Relaxed point defects in K4UO5 (P-1)

Each is one defect in a periodic cell, named by the atoms that it adds and removes. Nearby atoms may have rearranged, and its site needn't be the most stable one. Unless it was free, the lattice is the bulk crystal's, which may come from another functional.

N in place of one O atom (K24NO29U6, charge +1, atomic moments summing to 1.4 μB), loosely relaxed in r2SCAN:
60
Lattice="3.3078 -2.6898 -8.8007 7.8328 -6.3289 0.0009 -11.5197 -6.3173 -0.0028" pbc="T T T"
K -1.765 -9.003 -8.791
O -1.266 -6.417 -8.49
O 5.214 -6.413 -8.498
N 0.219 -12.768 -8.37
K -4.792 -10.569 -7.953
K 1.801 -10.462 -7.996
K 0.288 -4.295 -7.952
O -3.751 -7.804 -7.412
O 2.725 -7.807 -7.409
O 9.201 -7.779 -7.39
U -2.944 -5.968 -7.084
U 3.538 -5.972 -7.088
U -1.547 -12.296 -7.034
O -0.712 -10.511 -6.746
O 5.678 -10.466 -6.726
O 4.301 -4.12 -6.73
O -3.258 -11.757 -6.127
O 3.141 -11.75 -6.119
K 0.366 -7.658 -6.122
K 6.786 -7.717 -6.119
O 1.812 -5.434 -6.114
K -6.042 -7.749 -6.027
O -1.993 -6.689 -5.383
O 4.488 -6.681 -5.381
O -0.623 -13.006 -5.343
K -2.8 -9.22 -5.271
K 3.666 -9.219 -5.244
K 2.227 -2.937 -5.246
K 0.744 -10.891 -4.519
K -0.948 -4.492 -4.366
K 5.256 -4.45 -4.254
K -3.999 -6.076 -3.569
K 2.395 -6.131 -3.555
K -2.671 -12.427 -3.528
O -4.895 -8.627 -3.504
O 1.595 -8.674 -3.428
O 0.223 -2.327 -3.432
O -2.224 -9.904 -2.682
K -0.729 -7.661 -2.684
K 5.705 -7.651 -2.696
K -7.218 -7.598 -2.66
O -3.548 -3.581 -2.7
O 2.918 -3.588 -2.704
O -4.718 -11.17 -2.074
O -6.046 -4.896 -2.09
O 0.386 -4.882 -2.082
U -3.964 -9.333 -1.796
U 2.554 -9.376 -1.726
U 1.173 -3.053 -1.729
O -3.123 -7.557 -1.402
O -9.553 -7.528 -1.401
O 3.363 -7.546 -1.399
K -0.613 -11.105 -0.91
K 4.351 -4.768 -0.81
K -2.058 -4.723 -0.843
O -5.545 -8.936 -0.319
O 0.865 -8.929 -0.318
O -0.499 -2.603 -0.32
K 1.403 -6.322 -0.013
K -0.006 -0.058 -0.025

N in place of one O atom (K24NO29U6, atomic moments summing to 0.7 μB), loosely relaxed in r2SCAN:
60
Lattice="3.3078 -2.6898 -8.8007 7.8328 -6.3289 0.0009 -11.5197 -6.3173 -0.0028" pbc="T T T"
K 3.316 -2.724 -8.797
N 0.154 -12.75 -8.473
O -1.252 -6.412 -8.495
O 5.193 -6.42 -8.49
K -4.767 -10.578 -7.967
K 0.308 -4.262 -7.962
K 1.734 -10.537 -7.944
O -3.736 -7.792 -7.414
O 2.716 -7.814 -7.406
O 9.169 -7.805 -7.414
U -2.924 -5.965 -7.079
U 3.523 -5.98 -7.073
U -1.595 -12.277 -7.045
O -0.751 -10.457 -6.738
O 5.698 -10.457 -6.729
O 4.307 -4.142 -6.723
O -3.321 -11.742 -6.077
O 3.183 -11.747 -6.106
K -6.104 -7.669 -6.122
K 0.358 -7.696 -6.126
K 6.804 -7.712 -6.133
O 1.793 -5.437 -6.106
O -1.973 -6.684 -5.378
O 4.477 -6.696 -5.373
O -0.629 -12.999 -5.346
K -2.82 -9.216 -5.259
K 3.647 -9.238 -5.243
K 2.265 -2.909 -5.247
K -5.922 -10.84 -4.423
K 0.45 -10.817 -4.372
K -0.885 -4.51 -4.399
K -4.018 -6.101 -3.56
K 2.432 -6.11 -3.555
K -2.65 -12.431 -3.541
O -4.866 -8.638 -3.456
O 1.601 -8.654 -3.43
O 0.21 -2.335 -3.427
O -2.178 -9.897 -2.729
K -7.193 -7.649 -2.671
K -0.734 -7.648 -2.664
K 5.714 -7.645 -2.676
O -3.542 -3.583 -2.701
O 2.893 -3.594 -2.699
O -4.688 -11.207 -2.058
O -6.053 -4.882 -2.089
O 0.376 -4.893 -2.077
U -3.92 -9.352 -1.763
U 2.557 -9.372 -1.732
U 1.163 -3.056 -1.729
O -9.55 -7.543 -1.398
O -3.088 -7.543 -1.374
O 3.365 -7.541 -1.399
K -0.659 -11.086 -0.88
K -2.071 -4.753 -0.84
K 4.384 -4.753 -0.843
O -5.582 -8.919 -0.311
O 0.884 -8.924 -0.319
O -0.507 -2.609 -0.309
K -5.072 -6.324 -0.004
K 1.396 -6.326 -0.006
